Relaxed surfaces of Sr24OsW6HfN32 (P1)

Miller indices refer to the conventional cell with roughly a = 13.5 Å, b = 9.7 Å, c = 9.7 Å, alpha = 108.9°, beta = 90.0°, gamma = 90.0°. A slab's termination, or an adsorbate's site, needn't be the most stable one. Unless it was free, the lattice is the bulk crystal's, which may come from another functional.

A (100) slab (1 Hf, 32 N, 1 Os, 24 Sr and 6 W atoms), relaxed in r2SCAN with the first 28 atoms held:
64
Lattice="9.7156 0 0 3.2069 9.1714 0 0 0 27.6363" pbc="T T F"
Sr 10.76 7.601 11.163
Sr 4.431 3.13 11.259
W 1.527 1.419 11.736
N 10.207 2.932 11.837
Hf 8.034 5.876 11.784
N 6.922 7.527 11.902
N 3.491 9.165 11.912
N 6.593 4.356 12.008
Sr 4.698 6.777 12.018
Sr 7.911 2.164 12.053
Sr 4.866 0.003 13.081
N 2.85 1.674 13.072
Sr 1.663 4.634 13.111
N 9.584 6.319 13.093
Sr 6.375 4.615 14.446
Sr 12.868 9.084 14.449
N 7.768 1.595 14.681
N 4.416 6.278 14.664
Sr 3.118 2.209 15.518
Sr 9.565 6.802 15.507
N 5.374 2.909 15.836
N 1.906 4.534 15.784
N 8.334 9.161 15.763
N 11.826 7.511 15.945
W 6.394 1.385 15.954
W 3.122 5.983 15.995
Sr 9.201 3.174 16.301
Sr 6.068 7.634 16.325
Sr 9.837 7.017 7.736
Sr 3.434 2.366 7.8
N 5.648 0.078 8.018
N 2.497 4.596 8.021
Sr 0.191 0.16 9.032
N 5.313 2.828 9.03
Sr 6.654 4.777 8.994
N 11.77 7.395 8.955
N 8.171 1.985 9.085
N 4.915 6.625 9.115
W 6.397 1.337 9.19
W 3.158 5.925 9.17
Sr 10.26 3.839 9.579
Sr 7.017 8.361 9.649
N 8.725 6.01 9.812
N 2.232 1.453 9.972
N 6.062 0.741 10.96
N 2.808 5.375 10.951
N 1.194 0.82 16.689
N 7.689 5.361 16.709
N 7.08 1.49 17.766
N 3.859 6.011 17.79
Sr 5.487 3.931 17.949
Sr 11.765 8.39 18.118
Os 1.491 1.379 18.377
N 3.157 2.02 18.505
W 8.03 5.994 18.457
N 10.106 2.779 18.626
Sr 1.765 4.778 18.636
N 9.8 6.628 18.632
N 6.925 7.479 18.574
Sr 5.054 0.222 18.705
N 1.028 0.089 19.51
N 7.233 4.775 19.645
Sr 8.096 2.548 19.908
Sr 5.121 6.884 19.866

A (100) slab (1 Hf, 32 N, 1 Os, 24 Sr and 6 W atoms), relaxed in r2SCAN with the first 27 atoms held:
64
Lattice="9.7156 0 0 3.2069 9.1714 0 0 0 27.6386" pbc="T T F"
Sr 5.552 3.968 11.215
Sr 11.802 8.411 11.362
Os 1.499 1.429 11.732
W 8.035 6.021 11.749
N 10.154 2.842 11.841
N 6.919 7.477 11.829
N 3.168 2.04 11.969
N 9.787 6.707 11.999
Sr 5.15 0.196 12.079
Sr 1.887 4.823 12.113
N 0.939 0.277 12.981
N 7.321 4.838 13.028
Sr 8.115 2.446 13.19
Sr 5.015 6.901 13.174
N 5.79 0.36 14.541
N 2.685 4.834 14.528
Sr 9.819 7.085 14.594
Sr 3.453 2.423 14.654
N 8.255 2.131 15.683
Sr 6.833 4.875 15.707
N 4.997 6.788 15.72
N 11.87 7.502 15.738
Sr 0.345 0.259 15.765
N 5.408 2.936 15.846
W 6.491 1.462 15.923
W 3.261 6.045 15.887
Sr 10.396 4.001 16.465
Sr 6.361 4.538 7.742
Sr 12.785 9.143 7.73
N 7.86 1.641 8.073
N 4.613 6.178 8.114
Sr 3.085 2.333 8.886
Sr 9.589 6.856 8.955
N 5.35 2.912 9.054
N 11.848 7.536 9.114
W 6.411 1.391 9.238
N 1.938 4.543 9.208
N 8.435 9.095 9.161
W 3.163 5.99 9.281
Sr 9.239 3.163 9.607
Sr 6.066 7.712 9.604
N 1.251 0.785 10.036
N 7.727 5.339 9.966
N 7.081 1.554 11.003
N 3.819 6.117 11.046
Sr 7.19 8.493 16.552
N 2.302 1.627 16.696
N 8.823 6.116 16.652
N 2.951 5.397 17.637
N 6.196 0.757 17.653
Sr 10.951 7.741 18.03
Sr 4.531 3.205 18.092
N 0.421 0.049 18.5
W 1.64 1.501 18.477
N 6.764 4.393 18.613
Hf 8.157 5.925 18.626
Sr 8.041 2.262 18.735
N 10.297 3.023 18.656
Sr 4.783 6.951 18.745
N 7.022 7.579 18.729
N 3.068 1.731 19.657
N 9.801 6.41 19.776
Sr 4.835 0.009 19.964
Sr 1.682 4.626 19.955

A (010) slab (2 Hf, 64 N, 2 Os, 48 Sr and 12 W atoms), relaxed in r2SCAN with the first 64 atoms held:
128
Lattice="9.7156 0 0 0.0874 13.5735 0 0 0 33.086" pbc="T T F"
Sr 2.258 0.722 12.178
Sr 7.102 5.973 12.171
Sr 1.224 7.59 12.981
Sr 5.994 12.633 12.963
N 2.114 5.348 13.233
N 7 8.167 13.182
N 2.167 12.166 13.225
N 6.859 1.343 13.306
Sr 4.821 2.69 13.709
Sr 0.159 4.154 13.74
Sr 9.627 11.845 13.924
N 4.961 5.181 14.037
Sr 4.704 8.379 13.951
N 9.59 1.467 14.109
N 9.359 9.396 14.446
N 4.561 11.004 14.534
N 8.759 6.3 14.631
N 3.825 0.468 14.669
Os 7.921 1.227 14.719
W 3.197 5.418 14.707
W 8.036 8.058 14.694
W 3.187 12.277 14.75
N 2.901 7.133 15.431
N 7.776 13.139 15.378
N 2.496 4.03 15.802
N 7.36 2.47 15.878
Sr 6.767 5.254 15.909
Sr 1.855 1.567 15.954
N 6.792 8.227 16.121
Sr 1.659 9.396 16.118
N 1.92 12.078 16.145
Sr 6.454 10.764 16.215
Sr 5.3 0.846 16.906
Sr 0.653 6.029 16.871
Sr 4.346 7.47 17.682
Sr 9.37 12.633 17.675
N 0.418 1.308 17.843
N 5.369 5.217 17.838
N 0.508 8.209 17.759
N 5.412 12.252 17.796
Sr 3.317 4.071 18.248
Sr 8.23 2.649 18.426
Sr 8 8.321 18.51
Sr 3.151 11.81 18.502
N 3.286 1.474 18.613
N 8.211 5.196 18.551
N 3.17 9.394 18.973
N 7.718 10.965 19.022
N 7.1 0.465 19.293
W 1.533 1.22 19.299
W 6.475 5.359 19.296
N 2.348 6.142 19.258
W 6.424 12.294 19.324
Hf 1.62 8.083 19.409
N 6.147 7.085 19.975
N 1.301 13.049 19.984
Sr 5.102 1.578 20.498
N 0.819 2.493 20.488
N 5.899 3.993 20.499
Sr 0.331 5.173 20.464
Sr 4.965 9.403 20.658
Sr 9.677 10.738 20.683
N 5.208 12.076 20.771
N 0.18 8.299 20.93
Sr 8.349 0.818 7.928
Sr 3.562 6.047 7.918
N 3.721 1.272 8.516
N 8.643 5.377 8.499
N 3.634 8.251 8.461
N 8.668 12.167 8.578
Sr 7.483 7.543 8.691
Sr 2.675 12.705 8.688
Sr 1.888 2.71 9.295
Sr 6.772 4.05 9.266
Sr 6.431 11.684 9.432
N 1.793 5.215 9.524
Sr 1.546 8.601 9.541
N 6.608 1.486 9.575
N 5.521 6.16 9.86
N 0.566 0.511 10.004
W 4.77 1.208 10.007
W 9.684 5.47 9.991
Hf 4.76 8.135 10.123
N 6.376 9.396 10.056
N 1.268 11.055 10.171
W 9.603 12.309 10.153
N 9.313 7.219 10.646
N 4.477 13.026 10.682
N 3.961 2.473 11.176
N 8.898 4.159 11.17
Sr 8.371 1.613 11.412
Sr 3.585 5.207 11.351
N 3.333 8.295 11.636
Sr 8.232 9.471 11.604
Sr 3.303 10.794 11.647
N 8.329 12.163 11.552
Sr 8.704 0.646 21.446
Sr 3.855 5.835 21.43
Sr 7.701 7.576 22.137
N 3.706 8.158 22.23
Sr 2.81 12.831 22.226
N 8.51 5.344 22.334
N 8.674 11.973 22.336
N 3.754 1.682 22.703
N 6.564 1.006 22.982
Sr 1.437 2.632 23.092
Sr 6.576 4.091 23.151
Sr 1.444 8.393 23.185
Sr 6.468 11.743 23.174
N 1.636 5.219 23.256
N 1.536 11.044 23.637
N 0.318 0.418 23.749
N 5.119 6.157 23.748
N 6.194 9.212 23.652
W 9.545 5.385 23.846
W 4.724 7.991 23.755
Os 4.984 1.076 23.869
W 9.699 12.148 23.86
N 4.547 12.98 24.322
N 9.236 7.134 24.509
N 8.961 3.77 24.646
Sr 8.145 1.413 25.115
N 3.48 8.273 25.117
N 5.262 2.149 25.216
Sr 3.127 5.741 25.19
Sr 3.325 10.794 25.217
N 8.49 11.708 25.186
Sr 8.028 9.206 25.334

A (001) slab (2 Hf, 64 N, 2 Os, 48 Sr and 12 W atoms), relaxed in r2SCAN with the first 64 atoms held:
128
Lattice="9.7159 0 0 0.0939 13.5734 0 0 0 33.0571" pbc="T T F"
Sr 6.054 7.436 12.442
Sr 1.119 12.767 12.439
N 2.083 1.317 12.63
N 6.929 5.251 12.584
N 2.14 8.135 12.624
N 7.071 12.152 12.569
Sr 0.142 2.706 13.018
Sr 4.994 4.07 13.122
N 0.315 5.142 13.32
Sr 9.556 8.27 13.329
Sr 4.812 11.899 13.3
N 4.921 1.387 13.361
N 4.446 9.435 13.84
N 9.43 10.948 13.814
N 8.745 0.394 14.037
W 3.185 1.192 14.095
N 3.947 6.333 14.082
W 3.175 8.051 14.132
W 8.078 12.226 14.103
Hf 8.12 5.362 14.179
N 2.955 12.999 14.742
N 7.747 7.301 14.828
Sr 6.741 1.635 15.302
N 2.534 2.46 15.329
Sr 1.949 5.089 15.287
Sr 6.484 9.374 15.423
Sr 1.709 10.778 15.352
N 7.191 4.048 15.49
N 6.851 11.969 15.529
N 1.96 8.285 15.577
Sr 0.57 0.836 16.153
Sr 5.593 5.975 16.186
Sr 4.578 12.6 16.871
Sr 9.205 7.497 16.978
N 5.326 1.188 17.201
N 0.466 5.296 17.202
N 5.414 8.223 17.217
N 0.663 12.12 17.152
Sr 3.497 2.682 17.672
Sr 8.189 4.02 17.74
Sr 3.131 8.192 17.899
Sr 8.03 11.845 17.864
N 8.203 1.345 17.991
N 3.309 5.218 17.976
N 2.919 10.974 18.466
N 2.259 0.307 18.629
N 7.165 6.337 18.645
N 7.757 9.427 18.603
Os 1.647 12.222 18.62
W 6.434 1.132 18.66
W 1.553 5.391 18.679
W 6.424 8.067 18.742
N 1.262 7.146 19.352
N 6.238 12.958 19.36
N 5.728 2.458 19.79
N 0.875 4.049 19.838
Sr 0.282 1.603 19.904
Sr 5.164 5.103 19.903
N 0.518 11.979 19.993
N 5.149 8.228 20.135
Sr 0.064 9.294 20.124
Sr 5.036 10.774 20.127
Sr 3.903 0.791 20.895
Sr 8.695 5.858 20.858
N 8.479 1.262 7.904
N 3.653 5.396 7.912
N 3.99 12.011 8.037
Sr 2.589 7.51 8.083
N 8.885 8.526 8.066
Sr 7.601 12.693 8.105
Sr 6.718 2.817 8.617
Sr 1.81 4.013 8.657
Sr 6.635 8.048 8.809
Sr 1.664 11.984 8.927
N 6.489 5.264 9.035
N 1.586 1.516 9.126
W 9.501 1.232 9.441
W 4.684 5.467 9.436
N 5.606 0.23 9.541
Os 4.842 12.189 9.537
N 0.855 6.482 9.566
W 9.711 8.204 9.639
N 6.045 10.863 9.617
N 1.206 9.668 9.856
N 4.389 7.264 10.036
N 9.282 13.003 10.071
N 8.667 2.521 10.558
N 3.9 4.134 10.572
Sr 3.508 1.569 10.684
Sr 8.408 5.223 10.699
N 3.562 12.124 10.839
N 8.27 8.17 10.903
Sr 3.37 9.41 11.038
Sr 8.279 10.768 11.005
Sr 7.052 0.822 11.72
Sr 2.207 5.91 11.705
Sr 2.888 7.43 21.604
Sr 7.69 12.65 21.589
N 8.533 1.269 21.698
N 3.693 5.231 21.712
N 8.746 8.089 21.84
N 3.919 12.105 21.787
Sr 6.632 2.672 22.212
Sr 1.773 4 22.304
N 1.655 1.32 22.649
N 6.78 5.166 22.61
Sr 6.428 8.163 22.741
Sr 1.69 11.957 22.843
W 9.551 1.186 23.217
N 5.467 0.492 23.326
Hf 4.798 5.299 23.338
N 6.31 10.942 23.265
W 4.921 12.25 23.335
N 0.676 6.144 23.43
W 9.705 7.928 23.408
N 1.199 9.426 23.509
N 9.171 13.037 23.879
N 4.216 7.213 23.983
N 8.747 2.451 24.342
Sr 3.332 1.521 24.546
N 3.704 3.948 24.489
Sr 8.277 5.127 24.49
Sr 8.419 10.594 24.618
N 3.644 12.018 24.633
N 8.381 8.077 24.664
Sr 3.435 9.473 24.694
Sr 7.199 0.682 25.145
Sr 2.453 5.89 25.222

A (11-1) slab (2 Hf, 64 N, 2 Os, 48 Sr and 12 W atoms), relaxed in r2SCAN with the first 47 atoms held:
128
Lattice="11.2462 0 0 5.6171 15.7729 0 0 0 29.4393" pbc="T T F"
N 11.564 14.316 12.738
Sr 2.76 2.532 12.839
N 5.915 14.317 12.83
Sr 8.484 2.573 12.928
N 11.411 2.682 12.99
N 5.724 2.789 13.073
N 6.361 9.551 13.15
N 11.966 9.646 13.205
W 8.194 9.627 13.254
W 13.798 9.658 13.281
Sr 2.806 6.173 13.508
Sr 8.325 14.082 13.546
Sr 14.144 14.093 13.494
Sr 8.437 6.112 13.551
N 8.541 11.473 13.599
N 14.207 11.489 13.614
Sr 5.601 11.765 13.581
N 11.64 5.909 13.919
Sr 11.217 11.762 13.875
N 5.908 5.76 14.129
Sr 11.231 0.658 14.518
W 5.35 3.985 14.504
N 3.516 4.089 14.528
Sr 5.617 0.688 14.581
Hf 11.104 4.008 14.56
N 9.114 4.134 14.579
N 8.599 8.524 14.741
N 14.275 8.545 14.749
N 3.046 0.419 14.874
N 8.608 0.47 14.86
Sr 5.627 8.134 14.921
Sr 11.235 8.12 14.921
N 5.793 3.2 16.176
Sr 8.444 11.23 16.182
Sr 14.029 11.268 16.184
N 11.51 3.154 16.443
N 11.441 10.972 16.462
N 11.999 15.288 16.509
W 13.828 15.447 16.534
Sr 2.814 3.094 16.632
Sr 8.439 3.089 16.572
N 5.793 10.856 16.598
N 6.359 15.387 16.554
W 8.188 15.468 16.568
N 14.481 13.68 16.849
N 8.681 13.663 16.905
Sr 8.534 7.618 17.378
Sr 5.673 5.284 7.958
Sr 11.266 5.259 7.968
N 3.225 4.836 8.343
N 8.808 4.822 8.373
Sr 14.244 15.547 9.369
Sr 8.322 15.59 9.377
N 6.352 3.702 9.61
N 12.045 3.68 9.565
Sr 2.876 7.015 9.719
Sr 8.507 7.026 9.749
N 5.808 7.075 9.682
N 11.427 7.067 9.672
W 2.622 3.795 9.755
W 8.183 3.802 9.793
N 5.943 15.074 9.77
N 11.682 14.913 9.86
N 3.209 1.998 10.236
N 8.715 2.002 10.269
Sr 5.67 1.694 10.686
Sr 11.22 1.715 10.677
Sr 8.344 11.692 10.833
Sr 14.12 11.688 10.804
N 11.371 12.105 10.841
Sr 5.619 9.229 10.852
Sr 11.278 9.171 10.916
N 5.757 12.007 10.871
Os 11.009 13.842 11.098
W 5.389 13.866 11.08
N 9.212 14.003 11.08
N 14.771 13.97 11.096
N 2.848 4.921 11.258
N 8.414 4.928 11.291
Sr 5.642 5.221 11.43
Sr 11.284 5.17 11.449
N 8.773 9.199 11.512
N 14.339 9.18 11.541
Sr 2.754 7.61 17.366
N 5.646 8.042 17.618
N 11.321 7.968 17.575
Sr 11.148 13.332 17.629
Sr 5.645 13.389 17.591
Sr 5.668 5.167 17.802
Sr 11.173 5.198 17.766
W 10.988 9.806 17.9
N 2.985 0.82 18.04
N 8.557 0.812 18.017
Os 5.33 9.792 17.961
N 9.154 9.893 18.016
Sr 11.255 1.274 18.138
N 3.561 9.94 18.126
Sr 5.65 1.127 18.232
N 3.128 5.212 18.298
N 8.541 5.176 18.302
N 6.062 10.201 19.527
Sr 13.982 14.483 19.598
N 11.533 10.149 19.664
Sr 8.525 14.478 19.717
N 5.631 14.669 19.818
N 11.351 14.652 19.778
N 12.002 5.457 20.074
W 2.602 5.637 20.059
W 8.176 5.661 20.083
N 6.324 5.538 20.189
Sr 8.573 9.993 20.245
N 2.913 7.534 20.31
N 8.542 7.54 20.264
Sr 11.16 7.649 20.312
Sr 13.845 9.958 20.333
Sr 8.438 2.141 20.423
Sr 5.529 7.709 20.427
Sr 2.873 2.076 20.455
N 11.39 1.739 20.718
N 5.876 1.857 20.673
W 10.975 0.016 21.232
N 8.9 4.474 21.319
Hf 5.47 0.027 21.392
N 3.196 4.45 21.351
N 3.539 0.044 21.534
N 14.82 15.764 21.521
Sr 5.577 3.964 21.821
Sr 11.277 3.987 21.782
